Relaxed surfaces of Li11S16Sb3TaRb (P21)

Miller indices refer to the conventional cell with roughly a = 7.9 Å, b = 6.4 Å, c = 29.1 Å, beta = 94.0°. A slab's termination, or an adsorbate's site, needn't be the most stable one. Unless it was free, the lattice is the bulk crystal's, which may come from another functional.

A (11-1) slab (66 Li, 6 Rb, 96 S, 18 Sb and 6 Ta atoms), relaxed in r2SCAN+rVV10 with the first 104 atoms held:
192
Lattice="10.1699 0 0 4.5957 29.2802 0 0 0 32.4582" pbc="T T F"
S 8.978 8.018 12.368
S 10.639 16.649 12.473
S 12.066 26.937 12.469
Li 4.395 1.28 12.625
S 3.884 5.842 12.611
Li 5.996 11.462 12.667
Sb 7.448 20.268 12.689
S 6.985 24.909 12.731
Li 11.023 9.286 12.884
Li 14.073 28.204 12.927
Ta 12.562 17.791 12.955
S 8.972 1.291 13.202
S 10.555 11.621 13.34
S 12.1 19.988 13.387
Li 5.921 4.716 13.483
S 5.414 9.268 13.541
S 6.937 18.15 13.516
Li 8.989 23.795 13.486
S 8.484 28.341 13.489
Li 2.598 12.289 13.596
Li 0.843 2.589 13.761
Li 3.862 21.424 13.796
S 10.513 4.937 14.092
S 7.342 13.104 14.058
Li 9.113 17.471 14.099
S 13.572 23.806 14.069
Li 7.52 8.387 14.302
S 5.424 2.521 14.397
S 8.457 21.584 14.352
Li 10.524 27.224 14.356
Li 2.433 6.01 14.564
S 3.549 16.785 14.641
Li 5.445 25.098 14.634
S 1.978 8.376 14.906
Ta 9.094 12.004 15.017
S 4.935 27.45 14.955
Li 7.512 1.602 15.131
S 7.055 6.151 15.163
Li 10.541 20.523 15.201
S 10.015 25.035 15.261
Sb 3.965 9.539 15.371
Li 5.383 18.349 15.435
Li 7.023 28.526 15.431
S 1.969 1.616 15.746
S 3.532 11.805 15.701
S 4.929 20.706 15.831
Sb 9.031 5.128 15.902
S 8.497 9.973 15.881
Li 12.111 24.142 15.987
S 11.652 28.666 16.034
S 9.905 18.362 16.097
Sb 3.946 2.792 16.2
Rb 5.39 14.453 16.301
Li 7.053 21.721 16.37
S 3.443 5.052 16.536
S 10.103 13.29 16.618
S 6.576 24.114 16.618
Li 10.465 8.724 16.67
S 8.531 3.024 16.799
Sb 13.629 27.644 16.769
S 11.623 21.942 16.895
Li 5.457 6.295 16.992
Sb 8.543 25.307 17.069
Rb 11.781 16.046 17.163
S 4.951 8.65 17.302
S 6.611 17.281 17.407
S 8.038 27.569 17.403
S 10.026 6.474 17.544
Li 0.367 1.912 17.558
Li 1.969 12.095 17.6
Sb 3.421 20.9 17.623
S 13.127 25.541 17.665
Li 6.995 9.919 17.817
Ta 8.534 18.424 17.889
Li 10.046 28.836 17.861
S 4.944 1.923 18.136
S 6.527 12.253 18.273
S 8.072 20.62 18.321
Li 1.894 5.348 18.417
S 13.079 18.782 18.45
Li 4.961 24.428 18.419
S 14.627 28.974 18.423
S 11.556 9.901 18.474
Li 8.741 12.921 18.529
Li 6.986 3.222 18.694
Li 10.004 22.057 18.73
S 6.486 5.569 19.025
S 3.315 13.736 18.992
Li 5.086 18.103 19.033
S 9.544 24.438 19.002
Li 3.493 9.019 19.236
S 1.396 3.154 19.33
S 4.43 22.217 19.286
Li 6.496 27.856 19.289
Li 8.575 6.642 19.497
S 9.692 17.417 19.575
Li 11.587 25.73 19.568
S 8.12 9.008 19.84
S 11.078 28.083 19.888
Ta 5.066 12.636 19.95
Li 3.484 2.234 20.064
S 3.028 6.783 20.096
Li 6.513 21.155 20.135
S 5.987 25.667 20.194
S 4.067 11.086 8.17
S 9.077 8.23 8.602
Li 4.01 8.884 8.987
S 4.089 4.403 9.1
S 11.099 12.468 9.21
S 9.113 2.074 9.314
Li 9.01 4.434 9.498
Li 5.626 11.809 9.721
Li 4.23 2.157 9.787
Ta 2.715 11.44 9.953
S 8.585 26.942 10.009
S 5.747 7.819 10.159
Li 10.717 7.927 10.224
S 10.905 5.592 10.315
S 13.786 24.394 10.329
Li 13.539 26.762 10.322
Sb 7.847 8.855 10.426
Li 0.74 1.192 10.511
Li 5.634 5.526 10.501
S 5.927 0.877 10.789
S 2.328 9.298 10.804
S 7.547 11.146 10.789
S 8.876 20.261 10.834
Li 8.586 24.76 10.81
S 5.067 28.218 10.805
Sb 2.723 4.591 10.979
S 3.541 17.749 11.026
Li 10.16 18.341 10.951
Sb 7.871 2.091 11.286
Li 3.625 20.036 11.317
Rb 9.361 13.79 11.421
S 7.44 4.417 11.518
S 4 12.635 11.494
S 10.45 23.473 11.616
Li 10.076 27.908 11.558
S 2.422 2.35 11.685
Sb 7.092 27.197 11.842
Li 4.147 8.178 11.942
S 5.473 21.313 11.919
Li 5.23 23.67 11.926
Li 9.365 5.688 12.247
Sb 12.414 24.625 12.193
Rb 5.511 15.43 12.304
Li 10.322 21.307 12.441
Sb 10.19 10.091 20.401
Li 11.408 19.031 20.387
Li 13.139 29.115 20.54
S 8.134 2.233 20.566
S 9.742 12.385 20.634
S 11.122 21.419 20.67
Sb 4.991 5.686 20.894
S 4.636 10.598 20.851
S 6.121 18.884 20.928
S 7.642 29.274 20.878
Li 7.538 11.795 21.113
Li 8.043 24.822 21.056
Sb 10.089 3.435 21.168
Li 6.254 8.868 21.399
S 9.567 5.682 21.478
S 6.184 13.833 21.503
Li 13.192 22.326 21.513
S 12.75 24.732 21.452
S 4.471 3.591 21.741
Sb 9.611 28.277 21.747
Li 1.385 6.944 21.85
S 7.596 22.529 21.796
S 12.752 17.906 22.058
Sb 4.536 25.924 22.057
Li 6.484 2.417 22.312
S 11.071 9.266 22.321
Rb 8.034 16.699 22.369
Sb 9.629 21.578 22.526
S 14.198 28.158 22.465
Li 1.39 0.271 22.61
S 5.906 6.929 22.592
Ta 4.587 18.84 22.631
S 9.101 26.209 22.681
S 0.802 2.552 23.095
Rb 3.508 14.982 23.055
Li 11.099 24.999 23.195
S 5.943 0.341 23.366
S 9.578 19.428 23.374
S 4.072 20.968 23.368
Li 5.855 22.646 23.51
Li 11.986 19.879 23.573
S 5.425 24.961 23.947
S 10.724 22.816 24.127
S 5.415 17.523 24.221

A (110) slab (66 Li, 6 Rb, 96 S, 18 Sb and 6 Ta atoms), relaxed in r2SCAN+rVV10 with the first 85 atoms held:
192
Lattice="10.1699 0 0 -1.5465 29.0697 0 0 0 30.9436" pbc="T T F"
S 3.884 5.65 12.328
Li -0.759 17.71 12.265
Li 4.398 19.892 12.404
S 8.978 7.835 12.458
Rb 9.418 13.724 12.457
S 3.961 12.524 12.572
Li -0.697 24.497 12.621
Li 4.382 26.64 12.708
Li 0.843 2.249 12.909
S 3.763 17.611 12.919
Li 5.921 4.392 12.997
S 8.957 19.966 13.055
Li 0.853 8.998 13.182
S 3.873 24.329 13.228
Li 5.996 11.179 13.337
S -1.207 26.761 13.336
S 5.424 2.074 13.525
S 0.343 4.506 13.634
Rb 5.639 15.147 13.577
S 5.414 8.869 13.826
Li 0.91 20.874 13.758
Li 5.969 23.326 13.792
S 0.385 11.221 14.027
S 0.469 16.323 14.027
Li 0.881 27.74 13.988
Li 7.512 1.044 14.092
Li 2.433 5.483 14.281
S 5.481 21.004 14.313
Li 7.52 7.871 14.427
Li 2.598 11.836 14.393
S 0.433 23.191 14.409
S 5.509 27.776 14.606
S 1.969 0.952 14.701
Ta 2.392 17.367 14.695
S 7.055 5.521 14.895
Sb 7.448 19.853 14.854
S 1.978 7.757 15.02
S 7.342 12.56 14.987
Sb 2.4 24.29 15.056
Sb 7.487 26.643 15.157
Sb 3.946 2.035 15.348
S 6.937 17.626 15.31
Sb 9.031 4.388 15.451
S 1.93 19.459 15.494
Sb 3.965 8.824 15.676
Ta 9.094 11.314 15.745
S 6.985 24.419 15.683
Li 9.113 16.857 15.769
S 1.896 26.462 15.769
S 8.531 2.162 15.977
S 3.443 4.205 16.062
Li 3.862 20.805 16.141
S 3.549 16.089 16.186
Li -1.181 23.194 16.238
S 8.497 9.166 16.252
S 3.532 11.001 16.386
Li 3.903 27.633 16.435
Li 0.367 0.937 16.537
Li 5.457 5.352 16.723
S 8.457 20.868 16.716
Li 0.295 7.801 16.818
S 3.402 23.106 16.814
S 8.484 27.674 17.012
S 4.944 0.85 17.108
Li 5.383 17.496 17.234
S -0.144 5.435 17.297
S 4.951 7.621 17.428
Rb 5.39 13.509 17.427
Li 0.371 19.678 17.373
S -0.067 12.309 17.541
Li 5.445 24.283 17.59
Li 0.354 26.425 17.677
Li 6.986 2.035 17.878
S -0.265 17.396 17.888
Li 1.894 4.178 17.966
S 4.929 19.752 18.024
Li 6.995 8.784 18.151
S -0.155 24.115 18.197
Li 1.969 10.965 18.306
S 4.935 26.547 18.305
S 1.396 1.86 18.494
Rb 1.611 14.933 18.546
S 6.486 4.292 18.603
Li 7.053 20.66 18.728
Li 1.941 23.111 18.761
S 7.333 17.618 7.603
Rb -0.31 15.719 8.223
S 7.446 23.706 8.201
S 2.679 26.85 8.288
S 9.303 2.218 8.49
S 4.074 4.87 8.561
S 9.364 9.153 8.827
Li 5.992 21.496 8.755
S 4.558 12.142 9.027
Li 9.333 4.461 9.12
S 4.312 16.299 9.095
Li -0.525 23.549 9.083
S -0.658 21.166 9.245
Li 4.719 9.774 9.3
Li 4.557 27.791 9.307
Li 1.11 1.164 9.358
Ta 6.278 17.409 9.52
S -0.696 27.901 9.581
S 5.892 1.104 9.699
Li 1.129 8.091 9.654
S 4.358 23.042 9.73
Li -0.529 11.317 9.802
Li 5.531 14.375 9.8
Li 5.841 5.535 9.904
Sb 1.308 20.076 9.884
S 5.986 7.931 10.021
S 1.142 12.997 9.995
S 0.813 5.808 10.115
Sb 6.294 24.254 10.142
Sb 1.309 26.851 10.124
Sb 7.898 2.026 10.337
S 0.726 17.828 10.382
S 5.946 19.537 10.4
Sb 2.829 4.613 10.453
Ta 3 11.843 10.618
Sb 7.969 8.999 10.689
S 0.754 24.637 10.737
S 2.656 9.562 10.801
S 7.476 15.89 10.834
Li 2.896 17.041 10.815
S 5.928 26.5 10.769
S 2.34 2.393 11.025
S 7.537 4.317 10.981
Li 7.873 20.936 11.142
S 7.559 11.221 11.242
Li 2.684 23.386 11.359
Li 7.924 27.729 11.388
Li 4.352 1.093 11.563
S 2.289 21.035 11.822
Li 9.383 5.55 11.892
Li 4.338 7.982 11.882
S 7.471 23.238 11.929
S 2.328 27.839 12.039
S 8.974 0.98 12.145
S 1.348 8.652 18.777
S 6.65 11.047 18.895
Li 7.099 27.372 18.866
Li 3.535 0.969 19.026
S 6.613 16.064 19.031
Li 8.59 5.259 19.329
S 1.432 20.825 19.303
Li 3.476 7.803 19.426
S 6.564 22.958 19.418
Li 8.745 11.819 19.523
S 1.54 27.714 19.477
S 8.113 0.613 19.704
S 3.011 5.399 19.723
Ta 8.506 17.149 19.653
S 8.122 7.535 19.928
S 3.268 12.266 19.908
Sb 3.45 19.749 19.869
Sb 8.61 23.971 20.067
Sb 3.472 26.561 20.144
Sb 10.071 1.824 20.303
Sb 4.995 4.373 20.442
S 3.257 17.53 20.524
Ta 5.114 11.09 20.592
S 7.733 19.153 20.567
Sb -0.098 8.667 20.663
Li 5.665 17.503 20.693
S 2.763 24.423 20.768
S 8.203 26.189 20.77
Li 4.713 23.207 20.866
S 4.371 2.112 20.975
Li -0.258 20.209 21.03
Li 6.26 0.83 21.233
S 9.617 3.902 21.191
S 4.543 8.95 21.228
S -0.541 15.96 21.169
Li -0.025 27.464 21.185
Li 1.314 5.503 21.382
S -0.465 10.82 21.409
Li 6.991 21.285 21.499
Li 6.417 7.536 21.617
S 4.335 21.013 21.67
Li 6.818 27.958 21.65
S -0.883 22.545 21.785
Li 1.154 17.583 21.955
S 4.413 27.632 22.009
S 0.634 0.456 22.109
Li 1.805 21.696 22.136
S 5.868 5.267 22.339
Li 2.558 1.801 22.397
S 0.825 7.513 22.447
S 5.859 12.139 22.393
S 1.007 19.683 22.87
Rb 2.365 10.628 23.053

A (010) slab (44 Li, 4 Rb, 64 S, 12 Sb and 4 Ta atoms), relaxed in r2SCAN+rVV10 with the first 42 atoms held:
128
Lattice="7.9036 0 0 -1.99 29.0427 0 0 0 28.6585" pbc="T T F"
Li 1.901 17.059 13.221
Sb 1.976 4.588 13.443
Ta 2.021 11.52 13.4
Li 5.942 23.437 13.448
Sb -0.012 26.81 13.442
Li 0.031 1.188 13.456
Li 3.922 1.187 13.454
Li 5.919 4.486 13.495
Li 0.063 8.023 13.482
Li 3.857 8.057 13.488
Li 6.008 11.282 13.484
Li 3.942 19.947 13.474
Sb -0.049 20.013 13.458
Li 1.928 23.411 13.451
Li 3.938 26.701 13.494
Rb 5.773 15.256 13.763
S 0.15 12.733 13.872
S 3.908 12.592 14.126
S 1.978 2.387 14.241
S 0.06 5.696 14.217
S 3.881 5.714 14.215
S 1.935 9.396 14.241
S -0.1 17.807 14.208
S 1.878 21.107 14.235
S 5.954 21.139 14.238
S -0.012 24.611 14.24
S 1.901 27.919 14.22
S 5.977 27.918 14.22
S 5.927 2.193 14.295
S 5.925 8.994 14.308
S 3.932 24.415 14.296
S 3.835 17.689 14.35
Li 4.013 11.983 16.421
Sb 5.926 2.233 16.642
Li -0.029 5.606 16.648
Ta 3.892 17.523 16.6
Sb 3.938 24.455 16.643
Li 3.986 5.632 16.651
Sb 5.963 9.03 16.658
Li -0.094 17.761 16.684
Li 1.992 27.855 16.655
Li 5.882 27.854 16.656
S 3.506 17.511 8.073
Sb 5.924 2.264 9.95
Rb 0.07 13.745 9.938
Sb 3.927 24.4 9.946
Sb 5.924 9.229 9.997
Ta 3.767 17.328 10.221
S 5.679 16.108 10.656
Li 2.112 20.943 10.664
Li 1.974 2.262 10.792
Li 5.708 20.97 10.763
Li -0.012 24.381 10.802
Li 2.099 27.908 10.803
Li -0.14 5.773 10.898
Li 4.1 5.788 10.866
Li -0.239 17.473 10.879
Li 5.765 27.905 10.866
S 4.046 1.173 11.039
S 7.801 1.18 11.046
Li 1.981 9.134 10.954
S 2.067 23.278 11.031
S 5.798 23.306 11.037
S 5.923 4.375 11.107
S 1.986 4.652 11.1
S -0.113 8.083 11.067
S 4.073 8.093 11.098
S 6.116 11.361 11.1
S 2.156 11.497 11.139
S 1.89 16.236 11.065
S 3.911 19.497 11.102
S -0.042 19.934 11.115
S 3.924 26.518 11.115
S -0.012 26.801 11.1
Li 4.198 12.55 11.503
Li 5.695 20.875 16.623
Li 1.953 20.805 16.682
Li 1.828 2.455 16.777
Li 1.811 9.235 16.82
Li -0.189 24.633 16.758
Rb 0.132 13.808 17.051
S 5.719 16.296 17.111
S 5.809 23.223 17.297
S 7.812 1.076 17.362
S 5.909 4.429 17.406
S -0.073 7.849 17.387
S 6.012 11.226 17.377
S 2.048 16.471 17.373
S -0.163 20.109 17.474
S 3.913 26.63 17.463
S 1.92 4.639 17.59
S 2.076 11.402 17.558
S 3.846 19.611 17.617
S -0.066 26.833 17.564
S 4.097 1.177 17.842
S 2.136 23.31 17.818
S 4.136 7.97 17.861
Li 1.927 18.158 19.155
Li 3.562 21.01 19.619
Li 7.327 0.904 19.718
S 4.941 1.698 19.668
S 4.961 8.472 19.699
Li 5.556 23.174 19.658
S 3.052 23.668 19.659
Li 5.397 4.3 19.841
Li -0.504 7.762 19.777
Li 5.537 11.06 19.804
Ta 1.709 11.394 19.842
Sb -0.461 19.814 19.835
Li 3.528 26.437 19.909
Sb -0.392 26.635 19.947
Sb 1.518 4.403 19.965
S -0.283 17.532 20.094
S -0.124 12.685 20.203
Rb 5.387 14.993 20.414
S 1.209 2.185 20.635
S 7.472 5.501 20.595
S 1.24 9.274 20.555
S 5.56 27.712 20.609
S -0.679 24.429 20.661
S 3.585 12.235 20.786
S 1.533 20.57 20.82
S 5.681 21.004 20.767
Li 3.091 0.825 20.926
S 3.419 5.327 20.933
Li 2.972 7.694 20.883
Li 1.113 22.939 20.931
S 1.538 27.511 20.899

A (11-1) slab (66 Li, 6 Rb, 96 S, 18 Sb and 6 Ta atoms), relaxed in r2SCAN+rVV10 with the first 108 atoms held:
192
Lattice="10.1699 0 0 4.5957 29.2802 0 0 0 32.675" pbc="T T F"
S 11.623 21.942 12.178
Li 5.457 6.295 12.276
Rb 11.781 16.046 12.446
Sb 8.543 25.307 12.352
S 4.951 8.65 12.585
S 6.611 17.281 12.69
S 8.038 27.569 12.686
Li 0.367 1.912 12.842
S 10.026 6.474 12.827
Li 1.969 12.095 12.884
Sb 3.421 20.9 12.906
S 13.127 25.541 12.948
Li 6.995 9.919 13.1
Li 10.046 28.836 13.144
Ta 8.534 18.424 13.172
S 4.944 1.923 13.419
S 6.527 12.253 13.556
S 8.072 20.62 13.604
Li 1.894 5.348 13.7
S 13.079 18.782 13.733
Li 4.961 24.428 13.703
S 14.627 28.974 13.706
S 11.556 9.901 13.758
Li 8.741 12.921 13.813
Li 6.986 3.222 13.977
Li 10.004 22.057 14.013
S 6.486 5.569 14.309
S 3.315 13.736 14.275
Li 5.086 18.103 14.316
S 9.544 24.438 14.286
Li 3.493 9.019 14.519
S 1.396 3.154 14.613
S 4.43 22.217 14.569
Li 6.496 27.856 14.573
Li 8.575 6.642 14.781
S 9.692 17.417 14.858
Li 11.587 25.73 14.851
S 8.12 9.008 15.123
Ta 5.066 12.636 15.234
S 11.078 28.083 15.172
Li 3.484 2.234 15.347
S 3.028 6.783 15.379
Li 6.513 21.155 15.418
S 5.987 25.667 15.478
Sb 10.107 10.171 15.588
Li 13.165 29.158 15.647
Li 11.525 18.981 15.652
S 9.674 12.437 15.918
S 8.112 2.248 15.963
S 11.071 21.338 16.048
Sb 5.004 5.76 16.119
S 4.47 10.605 16.098
Li 8.083 24.774 16.203
S 3.028 0.018 16.25
S 5.877 18.994 16.314
Sb 10.088 3.424 16.417
Rb 11.533 15.085 16.518
Li 13.195 22.353 16.587
S 9.586 5.685 16.753
S 6.075 13.922 16.835
S 12.718 24.746 16.835
Li 6.437 9.356 16.887
S 4.504 3.656 17.016
Sb 9.602 28.276 16.986
S 7.595 22.575 17.111
Li 1.429 6.927 17.209
Sb 4.515 25.94 17.286
Rb 7.753 16.678 17.38
S 11.093 9.282 17.519
S 12.753 17.913 17.624
S 14.181 28.201 17.619
Li 6.509 2.545 17.775
S 5.999 7.106 17.761
Li 8.111 12.727 17.817
Sb 9.563 21.532 17.84
S 9.099 26.173 17.882
Li 2.967 10.551 18.034
Li 1.422 0.188 18.077
Ta 4.506 19.056 18.105
S 0.916 2.555 18.353
S 2.499 12.885 18.49
S 4.045 21.252 18.538
S 6.003 0.326 18.64
Li 8.036 5.98 18.634
Li 11.104 25.06 18.636
S 7.528 10.533 18.691
Li 4.713 13.553 18.746
S 9.051 19.414 18.667
Li 2.958 3.854 18.911
Li 5.976 22.689 18.946
S 2.458 6.201 19.242
S 9.457 14.368 19.208
Li 11.228 18.735 19.25
S 5.516 25.07 19.219
S 7.538 3.786 19.547
Li 9.635 9.651 19.452
S 10.572 22.849 19.502
Li 12.639 28.489 19.506
Li 4.547 7.274 19.714
S 5.664 18.049 19.792
Li 7.56 26.362 19.784
S 4.092 9.64 20.057
S 7.05 28.715 20.105
Ta 11.208 13.268 20.167
Li 9.627 2.867 20.281
S 9.17 7.415 20.313
Li 12.655 21.787 20.352
S 12.129 26.3 20.411
S 10.061 11.802 8.377
S 4.934 9.313 8.914
Li 9.93 9.547 9.108
Li 5.205 11.63 9.238
S 10.241 4.895 9.311
S 6.945 13.236 9.367
S 5.127 2.557 9.613
Li 5.107 4.91 9.716
Li 11.583 12.714 9.88
Li 10.198 2.671 10.026
S 1.493 8.343 10.016
Ta 8.721 12.129 10.16
S 4.611 27.539 10.211
S 6.939 6.264 10.377
S 9.887 25.141 10.47
Li 9.546 27.502 10.511
Li 1.624 6.139 10.599
Li 6.429 8.635 10.58
Sb 3.49 9.614 10.773
S 3.403 12.158 10.78
S 1.847 1.496 10.991
S 8.36 9.998 10.983
Li 4.683 25.36 11.016
S 4.851 20.924 11.051
S 11.328 28.832 11.102
Li 6.697 1.849 11.209
Sb 8.887 5.241 11.17
S 9.694 18.375 11.246
Li 6.143 19.004 11.195
Sb 3.782 2.724 11.509
Li 9.78 20.652 11.556
S 3.438 5.063 11.689
S 9.988 13.337 11.676
Rb 5.337 14.506 11.759
S 6.553 24.138 11.835
Li 6.086 28.546 11.752
S 8.552 3.026 11.966
Li 10.333 8.782 12.012
Li 11.483 24.273 11.999
Sb 13.315 27.792 12.052
Li 6.317 21.969 12.657
Sb 6.095 10.841 20.575
Li 4.519 0.452 20.782
S 4.112 2.855 20.79
S 5.809 13.14 20.795
S 7.062 22.031 20.84
S 9.193 0.617 21.102
Sb 11.155 6.382 21.105
S 10.541 11.285 21.08
S 12.331 19.529 21.172
Li 7.094 19.583 21.238
Li 3.999 25.408 21.289
Sb 6.064 4.065 21.387
Li 9.131 22.933 21.586
S 5.528 6.307 21.71
Li 2.271 9.871 21.663
S 8.695 25.339 21.655
S 12.018 14.598 21.765
S 8.956 18.105 21.886
S 10.639 4.287 21.972
Li 7.486 7.667 22.027
Sb 5.585 28.887 21.966
S 13.724 23.094 22.069
Sb 10.662 26.51 22.267
Rb 8.58 14.669 22.398
Li 2.449 3.049 22.526
S 7.015 9.987 22.499
Rb 3.873 17.187 22.585
S 1.923 7.732 22.716
Ta 10.65 19.376 22.716
Sb 5.616 22.144 22.708
S 10.166 28.741 22.706
Li 7.522 0.872 22.823
S 5.084 26.813 22.895
S 6.958 3.163 23.304
S 10.017 21.514 23.402
Li 7.07 25.561 23.423
S 5.841 19.955 23.477
S 1.914 0.961 23.58
Li 11.851 23.142 23.665
S 11.542 25.482 24.129
S 6.602 23.384 24.403
S 11.452 18.251 24.451
Li 7.837 21.238 24.456

A (10-3) slab (44 Li, 4 Rb, 64 S, 12 Sb and 4 Ta atoms), relaxed in r2SCAN+rVV10 with the first 48 atoms held:
128
Lattice="6.4001 0 0 0 36.2666 0 0 0 28.9653" pbc="T T F"
Li 1.093 4.028 12.147
Rb 4.569 11.125 12.225
S 5.014 7.866 12.323
S 4.932 14.375 12.327
Li 1.09 7.899 12.356
S 1.846 24.435 12.501
Li 4.301 24.395 12.464
S 5.047 18.116 12.661
Li 0.826 14.8 12.776
Li 4.26 28.233 12.84
Li 1.079 18.335 12.87
S 1.826 28.23 12.951
S 1.901 32.106 13.307
Sb 4.248 32.136 13.331
S 5.023 22.202 13.376
Li 1.054 22.327 13.359
Sb 1.048 26.196 13.819
S 5.101 26.227 13.843
Li 4.254 36.005 13.791
S 1.823 36.13 13.773
S 5.026 30.102 14.199
Li 4.28 3.731 14.279
Li 1.06 30.099 14.31
Li 4.027 7.266 14.374
S 1.847 3.949 14.488
S 5.046 33.898 14.648
Li 1.101 33.937 14.686
S 1.732 7.691 14.822
S 1.814 14.2 14.826
Li 4.29 14.167 14.793
Rb 1.369 10.941 14.925
Li 4.293 18.038 15.003
S 5.043 1.571 15.176
Li 1.088 1.729 15.165
S 1.84 18.028 15.219
S 5.156 5.603 15.545
S 4.678 11.78 15.563
S 1.902 21.906 15.555
Sb 4.249 21.942 15.574
Ta 1.006 5.702 15.691
S 1.826 25.936 16.015
Sb 1.064 15.997 16.106
S 5.114 16.048 16.097
Li 4.262 25.829 16.053
S 5.021 19.899 16.425
Li 1.057 19.902 16.558
S 1.847 29.896 16.585
Li 4.3 29.858 16.56
Li 3.474 11.016 7.675
S 2.194 9.002 8.246
S 1.824 19.033 8.292
Rb 1.408 15.797 8.484
S 1.779 22.772 8.81
S 5.089 6.383 8.901
S 2.175 12.56 8.917
Li 4.113 18.779 8.92
Li 1.07 6.94 9.001
S 5.378 10.737 8.999
Li 4.134 22.772 9.031
S 1.88 26.692 9.196
Sb 4.213 26.675 9.227
Li 4.36 8.622 9.322
S 4.702 16.479 9.276
Ta 1.18 10.645 9.503
Sb 1.107 20.723 9.69
S 5.135 20.756 9.735
S 5.057 24.66 10.147
Li 4.093 30.542 10.085
S 1.774 34.782 10.101
Li 1.096 24.613 10.181
S 1.83 30.691 10.415
S 5.105 28.438 10.526
Li 1.138 28.486 10.638
Li 4.093 34.585 10.59
S 1.751 2.234 10.682
Li 4.112 2.19 10.768
S 1.951 6.025 11.011
Sb 4.308 6.014 11.067
Li 1.051 32.743 11.086
S 5.045 32.474 11.161
Ta 4.189 16.357 11.473
Sb 1.077 0.188 11.557
S 5.105 0.218 11.576
S 1.93 16.458 11.578
S 1.433 10.27 11.737
S 1.843 20.479 11.927
S 5.062 4.005 11.968
Li 4.289 20.351 11.966
Li 1.071 23.743 16.852
S 5.038 23.7 16.909
Li 4.28 33.737 16.939
S 1.848 33.671 16.975
S 1.945 1.276 17.388
Sb 4.318 1.326 17.422
S 5.022 27.671 17.493
Li 1.069 27.754 17.451
Ta 4.31 11.393 17.779
S 1.508 5.566 17.89
Sb 1.052 31.669 17.896
S 5.101 31.7 17.902
Li 1 13.349 17.95
Li 0.938 3.259 18.218
S 2.081 11.276 18.181
S 1.867 15.543 18.249
Li 0.961 35.54 18.172
S 4.994 35.548 18.307
S 5.274 9.471 18.395
Li 4.349 15.254 18.37
Rb 4.613 6.243 18.666
S 5.039 3.012 18.817
Li 4.336 19.556 18.754
S 1.89 19.627 18.862
S 5.291 13.017 19.077
S 5.036 17.347 19.055
S 1.841 23.424 19.186
Li 4.279 23.487 19.222
Li 0.908 17.507 19.362
Li 0.219 11.006 19.588
S 1.907 27.373 19.699
Sb 4.278 27.376 19.711
Li 4.131 31.018 19.955
S 1.778 31.522 20.103
Sb 1.015 21.414 20.151
S 5.079 21.398 20.157
Li 0.927 25.303 20.305
S 4.97 25.353 20.611
Li 0.934 29.338 20.636
S 4.983 29.115 21.097
